Relaxed structures from a DFT study of these cases:
- a single Ir adatom on bare MgO(100)
- a 2-atom Ir cluster on bare MgO(100)
- a 3-atom Ir cluster on bare MgO(100)
- a 4-atom Ir cluster on bare MgO(100)
- a 5-atom Ir cluster on bare MgO(100)
- a 6-atom Ir cluster on bare MgO(100)

They can include metastable forms and reference structures, such as a clean host or a free molecule. Learned potentials proposed many of the starting structures, and made any amorphous part.

A slab (IrMg48O48, net moment 1 μB), relaxed in r2SCAN+rVV10 with the first 32 atoms held:
97
Lattice="11.8655 0 0 0 11.8655 0 0 0 22.7" pbc="T T F"
O 1.465 1.476 2
O 4.431 1.476 2
O 7.398 1.476 2
O 10.364 1.476 2
Mg 2.948 2.96 2.04
Mg 5.915 2.96 2.04
Mg 8.881 2.96 2.04
Mg 11.847 2.96 2.04
O 1.465 4.443 2
O 4.431 4.443 2
O 7.398 4.443 2
O 10.364 4.443 2
Mg 2.948 5.926 2.04
Mg 5.915 5.926 2.04
Mg 8.881 5.926 2.04
Mg 11.847 5.926 2.04
O 1.465 7.409 2
O 4.431 7.409 2
O 7.398 7.409 2
O 10.364 7.409 2
Mg 2.948 8.892 2.04
Mg 5.915 8.892 2.04
Mg 8.881 8.892 2.04
Mg 11.847 8.892 2.04
O 1.465 10.376 2
O 4.431 10.376 2
O 7.398 10.376 2
O 10.364 10.376 2
Mg 2.948 11.859 2.04
Mg 5.915 11.859 2.04
Mg 8.881 11.859 2.04
Mg 11.847 11.859 2.04
Mg 1.462 1.476 4.129
Mg 4.431 1.476 4.117
Mg 7.4 1.476 4.129
Mg 10.364 1.476 4.09
O 2.948 2.961 4.119
O 5.915 2.961 4.118
O 8.886 2.954 4.134
O 11.842 2.954 4.134
Mg 1.467 4.445 4.119
Mg 4.431 4.444 4.119
Mg 7.396 4.445 4.119
Mg 10.364 4.44 4.129
O 2.949 5.927 4.118
O 5.913 5.927 4.118
O 8.879 5.926 4.119
O 11.849 5.926 4.119
Mg 1.466 7.409 4.12
Mg 4.431 7.409 4.119
Mg 7.397 7.409 4.12
Mg 10.364 7.409 4.118
O 2.949 8.891 4.118
O 5.913 8.891 4.118
O 8.879 8.892 4.119
O 11.849 8.892 4.119
Mg 1.467 10.373 4.119
Mg 4.431 10.374 4.119
Mg 7.396 10.373 4.119
Mg 10.364 10.378 4.129
O 2.948 11.857 4.119
O 5.915 11.857 4.119
O 8.886 11.864 4.134
O 11.842 11.864 4.134
O 1.473 1.476 6.228
O 4.431 1.476 6.237
O 7.389 1.476 6.228
O 10.364 1.476 6.219
Mg 0.03 3.008 6.244
Mg 2.957 2.959 6.201
Mg 5.906 2.959 6.201
Mg 8.832 3.008 6.244
O 4.431 4.443 6.239
O 1.477 4.455 6.238
O 7.386 4.455 6.238
O 10.364 4.451 6.228
Mg 2.951 5.928 6.202
Mg 5.912 5.928 6.202
Mg 8.881 5.935 6.202
Mg 11.847 5.935 6.202
O 1.465 7.409 6.239
O 4.431 7.409 6.24
O 7.398 7.409 6.239
O 10.364 7.409 6.237
Mg 2.951 8.89 6.202
Mg 5.912 8.89 6.202
Mg 8.881 8.884 6.202
Mg 11.847 8.884 6.202
O 1.477 10.363 6.238
O 4.431 10.375 6.238
O 7.386 10.363 6.238
O 10.364 10.367 6.228
Mg 0.03 11.81 6.244
Mg 8.832 11.81 6.244
Mg 2.957 11.859 6.201
Mg 5.906 11.859 6.201
Ir 10.364 1.476 8.201

A slab (IrMg48O48, net moment 1 μB), relaxed in r2SCAN+rVV10 with the first 32 atoms held:
97
Lattice="11.8655 0 0 0 11.8655 0 0 0 22.7" pbc="T T F"
O 1.465 1.476 2
O 4.431 1.476 2
O 7.398 1.476 2
O 10.364 1.476 2
Mg 2.948 2.96 2.04
Mg 5.915 2.96 2.04
Mg 8.881 2.96 2.04
Mg 11.847 2.96 2.04
O 1.465 4.443 2
O 4.431 4.443 2
O 7.398 4.443 2
O 10.364 4.443 2
Mg 2.948 5.926 2.04
Mg 5.915 5.926 2.04
Mg 8.881 5.926 2.04
Mg 11.847 5.926 2.04
O 1.465 7.409 2
O 4.431 7.409 2
O 7.398 7.409 2
O 10.364 7.409 2
Mg 2.948 8.892 2.04
Mg 5.915 8.892 2.04
Mg 8.881 8.892 2.04
Mg 11.847 8.892 2.04
O 1.465 10.376 2
O 4.431 10.376 2
O 7.398 10.376 2
O 10.364 10.376 2
Mg 2.948 11.859 2.04
Mg 5.915 11.859 2.04
Mg 8.881 11.859 2.04
Mg 11.847 11.859 2.04
O 2.941 0.001 4.141
O 11.854 0.001 4.141
Mg 1.466 1.476 4.081
Mg 4.429 1.476 4.131
Mg 7.398 1.476 4.114
Mg 10.366 1.476 4.131
O 2.941 2.952 4.141
O 5.916 2.963 4.115
O 8.88 2.963 4.116
O 11.854 2.952 4.141
Mg 1.465 4.438 4.135
Mg 4.434 4.445 4.119
Mg 7.398 4.445 4.118
Mg 10.361 4.446 4.119
O 2.951 5.926 4.118
O 5.916 5.928 4.118
O 8.88 5.928 4.118
O 11.844 5.926 4.117
Mg 1.465 7.409 4.116
Mg 4.433 7.409 4.119
Mg 7.398 7.409 4.118
Mg 10.362 7.409 4.119
O 2.951 8.892 4.118
O 5.916 8.89 4.117
O 8.88 8.891 4.118
O 11.844 8.892 4.117
Mg 1.465 10.38 4.135
Mg 4.434 10.373 4.119
Mg 7.398 10.373 4.118
Mg 10.361 10.373 4.119
O 5.916 11.855 4.115
O 8.88 11.855 4.116
O 1.46 1.475 6.233
O 4.455 1.476 6.214
O 7.398 1.476 6.232
O 10.343 1.477 6.217
Mg 5.929 2.958 6.198
Mg 8.866 2.958 6.198
O 7.398 4.443 6.236
O 1.464 4.453 6.223
O 4.449 4.46 6.239
O 10.345 4.459 6.239
Mg 2.947 5.936 6.199
Mg 5.918 5.929 6.201
Mg 8.877 5.93 6.201
Mg 11.848 5.937 6.199
O 1.465 7.409 6.235
O 4.431 7.409 6.237
O 7.398 7.409 6.239
O 10.364 7.409 6.237
Mg 2.947 8.882 6.199
Mg 5.918 8.889 6.201
Mg 8.877 8.889 6.201
Mg 11.848 8.882 6.199
O 1.464 10.366 6.224
O 4.45 10.358 6.239
O 7.398 10.375 6.236
O 10.346 10.359 6.239
Mg 5.929 11.861 6.197
Mg 8.867 11.86 6.198
Mg 3.022 3.018 6.267
Mg 11.773 3.019 6.263
Mg 3.022 11.8 6.266
Mg 11.774 11.8 6.263
Ir 1.498 1.478 8.127

A slab (IrMg48O48, net moment 1 μB), relaxed in PBEsol with the first 32 atoms held:
97
Lattice="11.8655 0 0 0 11.8655 0 0 0 22.7" pbc="T T F"
O 1.465 1.476 2
O 4.431 1.476 2
O 7.398 1.476 2
O 10.364 1.476 2
Mg 2.948 2.96 2.04
Mg 5.915 2.96 2.04
Mg 8.881 2.96 2.04
Mg 11.847 2.96 2.04
O 1.465 4.443 2
O 4.431 4.443 2
O 7.398 4.443 2
O 10.364 4.443 2
Mg 2.948 5.926 2.04
Mg 5.915 5.926 2.04
Mg 8.881 5.926 2.04
Mg 11.847 5.926 2.04
O 1.465 7.409 2
O 4.431 7.409 2
O 7.398 7.409 2
O 10.364 7.409 2
Mg 2.948 8.892 2.04
Mg 5.915 8.892 2.04
Mg 8.881 8.892 2.04
Mg 11.847 8.892 2.04
O 1.465 10.376 2
O 4.431 10.376 2
O 7.398 10.376 2
O 10.364 10.376 2
Mg 2.948 11.859 2.04
Mg 5.915 11.859 2.04
Mg 8.881 11.859 2.04
Mg 11.847 11.859 2.04
Mg 1.462 1.476 4.144
Mg 4.431 1.476 4.131
Mg 7.401 1.476 4.144
Mg 10.364 1.476 4.099
O 2.948 2.961 4.132
O 5.915 2.961 4.132
O 8.886 2.954 4.149
O 11.842 2.954 4.149
Mg 1.467 4.445 4.134
Mg 4.431 4.444 4.133
Mg 7.396 4.445 4.134
Mg 10.364 4.44 4.145
O 2.949 5.927 4.132
O 5.913 5.927 4.132
O 8.879 5.926 4.132
O 11.849 5.926 4.132
Mg 1.466 7.409 4.133
Mg 4.431 7.409 4.132
Mg 7.397 7.409 4.134
Mg 10.364 7.409 4.132
O 2.949 8.891 4.132
O 5.913 8.891 4.131
O 8.879 8.892 4.132
O 11.849 8.892 4.132
Mg 1.467 10.374 4.134
Mg 4.431 10.374 4.133
Mg 7.396 10.374 4.134
Mg 10.364 10.379 4.144
O 2.948 11.857 4.132
O 5.915 11.857 4.132
O 8.886 11.864 4.149
O 11.842 11.864 4.149
O 10.364 1.476 6.234
Mg 2.957 2.96 6.226
Mg 5.905 2.96 6.226
Mg 2.951 5.929 6.226
Mg 5.912 5.929 6.226
Mg 8.881 5.935 6.227
Mg 11.848 5.935 6.227
Mg 2.951 8.89 6.226
Mg 5.912 8.89 6.226
Mg 8.881 8.883 6.227
Mg 11.848 8.883 6.227
Mg 2.957 11.859 6.226
Mg 5.905 11.858 6.226
O 1.476 1.476 6.259
O 4.431 1.476 6.267
O 7.387 1.476 6.259
Mg 0.03 3.008 6.276
Mg 8.832 3.008 6.276
O 4.431 4.443 6.268
O 1.478 4.456 6.268
O 7.384 4.456 6.268
O 10.364 4.454 6.259
O 1.466 7.409 6.268
O 4.431 7.409 6.27
O 7.397 7.409 6.268
O 10.364 7.409 6.267
O 1.478 10.362 6.268
O 4.431 10.375 6.268
O 7.384 10.362 6.268
O 10.364 10.365 6.259
Mg 0.03 11.81 6.276
Mg 8.832 11.81 6.276
Ir 10.364 1.476 8.203

A slab (IrMg48O48, net moment 1 μB), relaxed in rev-vdW-DF2 with the first 32 atoms held:
97
Lattice="11.8655 0 0 0 11.8655 0 0 0 22.7" pbc="T T F"
O 1.465 1.476 2
O 4.431 1.476 2
O 7.398 1.476 2
O 10.364 1.476 2
Mg 2.948 2.96 2.04
Mg 5.915 2.96 2.04
Mg 8.881 2.96 2.04
Mg 11.847 2.96 2.04
O 1.465 4.443 2
O 4.431 4.443 2
O 7.398 4.443 2
O 10.364 4.443 2
Mg 2.948 5.926 2.04
Mg 5.915 5.926 2.04
Mg 8.881 5.926 2.04
Mg 11.847 5.926 2.04
O 1.465 7.409 2
O 4.431 7.409 2
O 7.398 7.409 2
O 10.364 7.409 2
Mg 2.948 8.892 2.04
Mg 5.915 8.892 2.04
Mg 8.881 8.892 2.04
Mg 11.847 8.892 2.04
O 1.465 10.376 2
O 4.431 10.376 2
O 7.398 10.376 2
O 10.364 10.376 2
Mg 2.948 11.859 2.04
Mg 5.915 11.859 2.04
Mg 8.881 11.859 2.04
Mg 11.847 11.859 2.04
Mg 4.431 1.476 4.147
Mg 10.364 1.476 4.116
O 2.948 2.961 4.149
O 5.915 2.961 4.149
Mg 1.466 4.444 4.15
Mg 4.431 4.444 4.149
Mg 7.396 4.444 4.15
O 2.949 5.927 4.149
O 5.914 5.927 4.148
O 8.879 5.926 4.149
O 11.849 5.926 4.149
Mg 1.466 7.409 4.149
Mg 4.431 7.409 4.148
Mg 7.397 7.409 4.149
Mg 10.364 7.409 4.147
O 2.949 8.891 4.148
O 5.914 8.891 4.148
O 8.879 8.892 4.149
O 11.849 8.892 4.149
Mg 1.466 10.374 4.15
Mg 4.431 10.374 4.149
Mg 7.396 10.374 4.15
O 2.948 11.857 4.149
O 5.915 11.857 4.149
O 8.887 -0.001 4.165
O 11.841 -0.001 4.165
Mg 1.462 1.476 4.16
Mg 7.401 1.476 4.16
O 8.887 2.954 4.165
O 11.841 2.954 4.165
Mg 10.364 4.44 4.161
Mg 10.364 10.379 4.161
O 1.474 1.476 6.286
O 4.431 1.476 6.296
O 7.389 1.476 6.286
O 10.364 1.476 6.28
Mg 0.029 3.006 6.311
Mg 2.957 2.96 6.262
Mg 5.906 2.96 6.262
Mg 8.834 3.006 6.311
O 4.431 4.443 6.297
O 1.478 4.455 6.297
O 7.385 4.455 6.297
O 10.364 4.451 6.286
Mg 2.951 5.928 6.263
Mg 5.912 5.928 6.263
Mg 8.881 5.935 6.263
Mg 11.847 5.935 6.263
O 1.465 7.409 6.297
O 4.431 7.409 6.298
O 7.397 7.409 6.297
O 10.364 7.409 6.296
Mg 2.951 8.89 6.263
Mg 5.912 8.89 6.263
Mg 8.881 8.884 6.263
Mg 11.847 8.884 6.263
O 1.478 10.363 6.297
O 4.431 10.375 6.297
O 7.385 10.363 6.297
O 10.364 10.367 6.286
Mg 0.029 11.812 6.311
Mg 8.834 11.812 6.311
Mg 2.957 11.859 6.262
Mg 5.906 11.859 6.262
Ir 10.364 1.476 8.274

A slab (Ir2Mg48O48, net moment 2 μB), relaxed in r2SCAN+rVV10 with the first 32 atoms held:
98
Lattice="11.8655 0 0 0 11.8655 0 0 0 22.7" pbc="T T F"
O 1.465 1.476 2
O 4.431 1.476 2
O 7.398 1.476 2
O 10.364 1.476 2
Mg 2.948 2.96 2.04
Mg 5.915 2.96 2.04
Mg 8.881 2.96 2.04
Mg 11.847 2.96 2.04
O 1.465 4.443 2
O 4.431 4.443 2
O 7.398 4.443 2
O 10.364 4.443 2
Mg 2.948 5.926 2.04
Mg 5.915 5.926 2.04
Mg 8.881 5.926 2.04
Mg 11.847 5.926 2.04
O 1.465 7.409 2
O 4.431 7.409 2
O 7.398 7.409 2
O 10.364 7.409 2
Mg 2.948 8.892 2.04
Mg 5.915 8.892 2.04
Mg 8.881 8.892 2.04
Mg 11.847 8.892 2.04
O 1.465 10.376 2
O 4.431 10.376 2
O 7.398 10.376 2
O 10.364 10.376 2
Mg 2.948 11.859 2.04
Mg 5.915 11.859 2.04
Mg 8.881 11.859 2.04
Mg 11.847 11.859 2.04
Mg 1.465 1.471 4.11
Mg 4.423 1.466 4.115
Mg 7.398 1.47 4.12
Mg 10.373 1.467 4.115
O 2.947 2.96 4.107
O 11.849 2.96 4.107
Mg 1.465 4.445 4.109
Mg 4.427 4.445 4.125
Mg 7.398 4.445 4.118
Mg 10.368 4.445 4.125
O 2.948 5.93 4.111
O 5.923 5.921 4.135
O 8.872 5.921 4.135
O 11.848 5.93 4.111
Mg 1.465 7.411 4.114
Mg 4.425 7.416 4.113
Mg 7.398 7.417 4.126
Mg 10.371 7.416 4.113
O 2.946 8.891 4.113
O 5.912 8.893 4.115
O 8.883 8.893 4.115
O 11.849 8.891 4.113
Mg 1.465 10.373 4.112
Mg 4.427 10.374 4.114
Mg 7.398 10.381 4.123
Mg 10.368 10.374 4.115
O 2.943 11.852 4.108
O 5.911 11.858 4.118
O 8.885 11.858 4.118
O 11.852 11.852 4.108
O 5.931 2.97 4.164
O 8.865 2.97 4.165
O 7.398 1.395 6.2
O 1.465 1.475 6.22
O 4.382 1.452 6.198
O 10.414 1.453 6.199
Mg 0.012 2.957 6.189
Mg 2.918 2.957 6.189
O 1.465 4.442 6.221
O 4.403 4.452 6.211
O 10.392 4.452 6.211
Mg 2.933 5.925 6.194
Mg 11.862 5.925 6.194
Mg 5.852 5.992 6.215
Mg 8.943 5.993 6.216
O 1.465 7.408 6.229
O 4.417 7.423 6.231
O 7.398 7.437 6.23
O 10.378 7.423 6.231
Mg 2.943 8.894 6.197
Mg 5.917 8.904 6.2
Mg 8.879 8.903 6.2
Mg 11.852 8.894 6.197
O 1.465 10.373 6.228
O 4.422 10.366 6.227
O 7.398 10.37 6.238
O 10.374 10.366 6.227
Mg 5.875 11.823 6.223
Mg 8.92 11.823 6.223
Mg 2.935 11.853 6.194
Mg 11.861 11.853 6.194
Mg 5.762 2.899 6.273
Mg 9.034 2.9 6.273
O 7.398 4.637 6.381
Ir 7.398 3.703 8.137
Ir 7.397 1.47 8.457

A slab (Ir2Mg48O48), relaxed in r2SCAN+rVV10 with the first 32 atoms held:
98
Lattice="11.8655 0 0 0 11.8655 0 0 0 22.7" pbc="T T F"
O 1.465 1.476 2
O 4.431 1.476 2
O 7.398 1.476 2
O 10.364 1.476 2
Mg 2.948 2.96 2.04
Mg 5.915 2.96 2.04
Mg 8.881 2.96 2.04
Mg 11.847 2.96 2.04
O 1.465 4.443 2
O 4.431 4.443 2
O 7.398 4.443 2
O 10.364 4.443 2
Mg 2.948 5.926 2.04
Mg 5.915 5.926 2.04
Mg 8.881 5.926 2.04
Mg 11.847 5.926 2.04
O 1.465 7.409 2
O 4.431 7.409 2
O 7.398 7.409 2
O 10.364 7.409 2
Mg 2.948 8.892 2.04
Mg 5.915 8.892 2.04
Mg 8.881 8.892 2.04
Mg 11.847 8.892 2.04
O 1.465 10.376 2
O 4.431 10.376 2
O 7.398 10.376 2
O 10.364 10.376 2
Mg 2.948 11.859 2.04
Mg 5.915 11.859 2.04
Mg 8.881 11.859 2.04
Mg 11.847 11.859 2.04
Mg 1.467 1.476 4.116
Mg 4.432 1.476 4.114
Mg 7.396 1.476 4.116
Mg 10.364 1.476 4.113
O 2.95 2.958 4.113
O 5.913 2.958 4.113
O 8.879 2.96 4.114
O 11.85 2.96 4.114
Mg 1.471 4.436 4.113
Mg 4.431 4.441 4.116
Mg 7.391 4.437 4.113
Mg 10.364 4.443 4.127
O 2.948 5.924 4.114
O 5.915 5.924 4.114
O 8.889 5.935 4.141
O 11.838 5.935 4.14
Mg 1.465 7.409 4.127
Mg 4.431 7.409 4.113
Mg 7.398 7.409 4.127
Mg 10.364 7.409 4.085
O 2.948 8.895 4.114
O 5.915 8.895 4.114
O 8.89 8.884 4.141
O 11.839 8.884 4.14
Mg 1.471 10.382 4.113
Mg 4.431 10.378 4.116
Mg 7.392 10.382 4.113
Mg 10.364 10.375 4.127
O 2.95 11.86 4.113
O 5.913 11.861 4.113
O 8.879 11.858 4.114
O 11.85 11.858 4.114
Mg 8.882 0.008 6.197
Mg 11.846 0.008 6.197
O 1.465 1.476 6.228
O 4.431 1.476 6.229
O 7.398 1.476 6.228
O 10.364 1.476 6.225
Mg 8.882 2.945 6.197
Mg 11.846 2.945 6.197
Mg 2.953 2.955 6.197
Mg 5.91 2.955 6.197
O 1.485 4.423 6.226
O 4.431 4.443 6.228
O 7.377 4.422 6.226
O 10.364 4.436 6.212
Mg 0.061 5.847 6.241
Mg 8.801 5.846 6.241
Mg 2.963 5.927 6.197
Mg 5.9 5.927 6.197
O 1.472 7.409 6.212
O 4.431 7.409 6.225
O 7.391 7.409 6.212
Mg 2.963 8.891 6.197
Mg 5.9 8.892 6.197
Mg 0.061 8.972 6.24
Mg 8.801 8.972 6.242
O 1.485 10.396 6.226
O 4.431 10.376 6.228
O 7.377 10.396 6.226
O 10.364 10.382 6.212
Mg 2.953 11.864 6.197
Mg 5.91 11.864 6.197
O 10.366 7.409 6.276
Ir 10.358 7.408 8.188
Ir 10.341 7.406 10.351

A slab (Ir2Mg48O48, net moment 4 μB), relaxed in r2SCAN+rVV10 with the first 32 atoms held:
98
Lattice="11.8655 0 0 0 11.8655 0 0 0 22.7" pbc="T T F"
O 1.465 1.476 2
O 4.431 1.476 2
O 7.398 1.476 2
O 10.364 1.476 2
Mg 2.948 2.96 2.04
Mg 5.915 2.96 2.04
Mg 8.881 2.96 2.04
Mg 11.847 2.96 2.04
O 1.465 4.443 2
O 4.431 4.443 2
O 7.398 4.443 2
O 10.364 4.443 2
Mg 2.948 5.926 2.04
Mg 5.915 5.926 2.04
Mg 8.881 5.926 2.04
Mg 11.847 5.926 2.04
O 1.465 7.409 2
O 4.431 7.409 2
O 7.398 7.409 2
O 10.364 7.409 2
Mg 2.948 8.892 2.04
Mg 5.915 8.892 2.04
Mg 8.881 8.892 2.04
Mg 11.847 8.892 2.04
O 1.465 10.376 2
O 4.431 10.376 2
O 7.398 10.376 2
O 10.364 10.376 2
Mg 2.948 11.859 2.04
Mg 5.915 11.859 2.04
Mg 8.881 11.859 2.04
Mg 11.847 11.859 2.04
Mg 1.468 1.476 4.11
Mg 4.433 1.476 4.113
Mg 7.396 1.476 4.114
Mg 10.361 1.476 4.11
O 2.953 2.958 4.11
O 5.915 2.958 4.112
O 8.876 2.958 4.11
O 11.847 2.958 4.108
Mg 1.468 4.438 4.121
Mg 4.435 4.438 4.114
Mg 7.394 4.437 4.114
Mg 10.361 4.438 4.121
O 2.943 5.93 4.127
O 5.915 5.924 4.115
O 8.886 5.93 4.128
Mg 1.462 7.409 4.114
Mg 4.431 7.409 4.122
Mg 7.397 7.409 4.123
Mg 10.366 7.409 4.113
O 2.943 8.889 4.127
O 5.915 8.894 4.114
O 8.886 8.889 4.127
Mg 1.468 10.38 4.121
Mg 4.435 10.381 4.114
Mg 7.394 10.381 4.114
Mg 10.361 10.381 4.121
O 2.953 11.861 4.11
O 5.915 11.861 4.112
O 8.876 11.861 4.11
O 11.847 11.86 4.108
O 11.847 5.94 4.161
O 11.847 8.878 4.16
Mg 2.951 0.007 6.194
Mg 8.879 0.007 6.194
Mg 11.848 0.021 6.191
O 1.466 1.476 6.221
O 4.432 1.476 6.228
O 7.397 1.476 6.228
O 10.363 1.477 6.221
Mg 2.95 2.946 6.194
Mg 8.879 2.946 6.194
Mg 11.847 2.932 6.19
Mg 5.914 2.955 6.196
O 1.481 4.408 6.206
O 4.443 4.431 6.227
O 7.387 4.431 6.227
O 10.349 4.409 6.207
Mg 2.998 5.875 6.217
Mg 5.914 5.928 6.2
Mg 8.831 5.874 6.217
O 4.438 7.409 6.227
O 7.39 7.409 6.228
Mg 2.997 8.944 6.217
Mg 5.914 8.891 6.199
Mg 8.83 8.944 6.217
O 1.481 10.41 6.207
O 4.443 10.387 6.227
O 7.386 10.387 6.227
O 10.349 10.41 6.207
Mg 5.915 11.864 6.196
Mg 11.85 5.784 6.29
O 1.551 7.409 6.251
O 10.275 7.41 6.254
Mg 11.849 9.034 6.29
Ir 1.139 7.409 8.27
Ir 10.692 7.409 8.268

A slab (Ir2Mg48O48, net moment 4 μB), relaxed in r2SCAN+rVV10 with the first 32 atoms held:
98
Lattice="11.8655 0 0 0 11.8655 0 0 0 22.7" pbc="T T F"
O 1.465 1.476 2
O 4.431 1.476 2
O 7.398 1.476 2
O 10.364 1.476 2
Mg 2.948 2.96 2.04
Mg 5.915 2.96 2.04
Mg 8.881 2.96 2.04
Mg 11.847 2.96 2.04
O 1.465 4.443 2
O 4.431 4.443 2
O 7.398 4.443 2
O 10.364 4.443 2
Mg 2.948 5.926 2.04
Mg 5.915 5.926 2.04
Mg 8.881 5.926 2.04
Mg 11.847 5.926 2.04
O 1.465 7.409 2
O 4.431 7.409 2
O 7.398 7.409 2
O 10.364 7.409 2
Mg 2.948 8.892 2.04
Mg 5.915 8.892 2.04
Mg 8.881 8.892 2.04
Mg 11.847 8.892 2.04
O 1.465 10.376 2
O 4.431 10.376 2
O 7.398 10.376 2
O 10.364 10.376 2
Mg 2.948 11.859 2.04
Mg 5.915 11.859 2.04
Mg 8.881 11.859 2.04
Mg 11.847 11.859 2.04
Mg 1.465 1.476 4.117
Mg 4.432 1.476 4.128
Mg 7.398 1.476 4.097
Mg 10.363 1.476 4.128
O 2.948 2.961 4.119
O 5.92 2.955 4.135
O 8.876 2.955 4.136
O 11.847 2.961 4.119
Mg 1.465 4.444 4.12
Mg 4.427 4.447 4.118
Mg 7.398 4.442 4.128
Mg 10.368 4.447 4.118
O 2.947 5.927 4.118
O 5.913 5.926 4.119
O 8.883 5.926 4.119
O 11.848 5.927 4.118
Mg 1.465 7.409 4.118
Mg 4.43 7.409 4.12
Mg 7.398 7.409 4.118
Mg 10.366 7.409 4.12
O 2.947 8.891 4.118
O 5.913 8.892 4.118
O 8.883 8.892 4.119
O 11.848 8.891 4.118
Mg 1.465 10.374 4.12
Mg 4.427 10.372 4.118
Mg 7.398 10.377 4.128
Mg 10.368 10.372 4.118
O 2.948 11.857 4.119
O 5.92 11.864 4.136
O 8.876 11.864 4.136
O 11.847 11.857 4.119
O 1.465 1.476 6.236
O 4.425 1.476 6.225
O 7.397 1.477 6.242
O 10.37 1.476 6.225
Mg 2.938 2.959 6.203
Mg 5.858 3.016 6.238
Mg 8.938 3.017 6.239
Mg 11.858 2.959 6.203
O 1.465 4.443 6.238
O 7.398 4.449 6.225
O 4.417 4.457 6.236
O 10.378 4.457 6.236
Mg 2.945 5.929 6.203
Mg 5.915 5.936 6.203
Mg 8.881 5.936 6.203
Mg 11.85 5.929 6.203
O 1.465 7.409 6.239
O 4.431 7.409 6.238
O 7.398 7.409 6.236
O 10.364 7.409 6.238
Mg 2.945 8.889 6.203
Mg 5.915 8.882 6.203
Mg 8.881 8.882 6.203
Mg 11.85 8.889 6.203
O 1.465 10.375 6.238
O 4.417 10.362 6.236
O 7.398 10.37 6.225
O 10.378 10.361 6.236
Mg 5.858 11.802 6.238
Mg 8.938 11.802 6.239
Mg 2.938 11.859 6.203
Mg 11.858 11.859 6.203
Ir 7.402 1.476 8.255
Ir 7.416 1.47 10.499

A slab (Ir2Mg48O48, net moment 4 μB), relaxed in PBEsol with the first 32 atoms held:
98
Lattice="11.8655 0 0 0 11.8655 0 0 0 22.7" pbc="T T F"
O 1.465 1.476 2
O 4.431 1.476 2
O 7.398 1.476 2
O 10.364 1.476 2
Mg 2.948 2.96 2.04
Mg 5.915 2.96 2.04
Mg 8.881 2.96 2.04
Mg 11.847 2.96 2.04
O 1.465 4.443 2
O 4.431 4.443 2
O 7.398 4.443 2
O 10.364 4.443 2
Mg 2.948 5.926 2.04
Mg 5.915 5.926 2.04
Mg 8.881 5.926 2.04
Mg 11.847 5.926 2.04
O 1.465 7.409 2
O 4.431 7.409 2
O 7.398 7.409 2
O 10.364 7.409 2
Mg 2.948 8.892 2.04
Mg 5.915 8.892 2.04
Mg 8.881 8.892 2.04
Mg 11.847 8.892 2.04
O 1.465 10.376 2
O 4.431 10.376 2
O 7.398 10.376 2
O 10.364 10.376 2
Mg 2.948 11.859 2.04
Mg 5.915 11.859 2.04
Mg 8.881 11.859 2.04
Mg 11.847 11.859 2.04
Mg 1.468 1.476 4.125
Mg 4.433 1.476 4.128
Mg 7.396 1.476 4.128
Mg 10.361 1.476 4.125
O 2.953 2.958 4.124
O 5.915 2.958 4.126
O 8.876 2.958 4.124
O 11.847 2.958 4.122
Mg 1.468 4.438 4.136
Mg 4.435 4.438 4.129
Mg 7.394 4.438 4.129
Mg 10.361 4.438 4.136
O 2.943 5.93 4.143
O 5.915 5.924 4.129
O 8.886 5.93 4.143
Mg 1.462 7.409 4.128
Mg 4.431 7.409 4.138
Mg 7.398 7.409 4.138
Mg 10.366 7.409 4.127
O 2.943 8.888 4.143
O 5.915 8.894 4.129
O 8.886 8.888 4.143
Mg 1.468 10.38 4.135
Mg 4.435 10.38 4.129
Mg 7.394 10.381 4.129
Mg 10.361 10.381 4.136
O 2.953 11.861 4.124
O 5.915 11.86 4.127
O 8.876 11.861 4.124
O 11.847 11.86 4.122
O 11.847 5.94 4.176
O 11.847 8.878 4.176
Mg 2.952 0.007 6.221
Mg 8.878 0.007 6.221
Mg 11.848 0.022 6.217
Mg 2.951 2.945 6.221
Mg 8.878 2.945 6.221
Mg 11.847 2.931 6.217
Mg 5.914 2.955 6.223
O 1.482 4.405 6.234
O 10.348 4.405 6.235
Mg 2.998 5.874 6.247
Mg 5.914 5.928 6.227
Mg 8.831 5.873 6.247
Mg 2.997 8.945 6.247
Mg 5.914 8.891 6.227
Mg 8.831 8.945 6.248
O 1.482 10.413 6.234
O 10.348 10.413 6.235
Mg 5.915 11.864 6.223
O 1.467 1.476 6.253
O 4.433 1.476 6.259
O 7.396 1.476 6.259
O 10.363 1.477 6.253
O 4.444 4.431 6.258
O 7.386 4.431 6.258
Mg 11.849 5.78 6.319
O 1.55 7.409 6.283
O 4.438 7.409 6.257
O 7.39 7.409 6.257
O 10.277 7.41 6.285
Mg 11.848 9.037 6.319
O 4.443 10.388 6.258
O 7.386 10.388 6.258
Ir 1.139 7.409 8.286
Ir 10.692 7.409 8.285
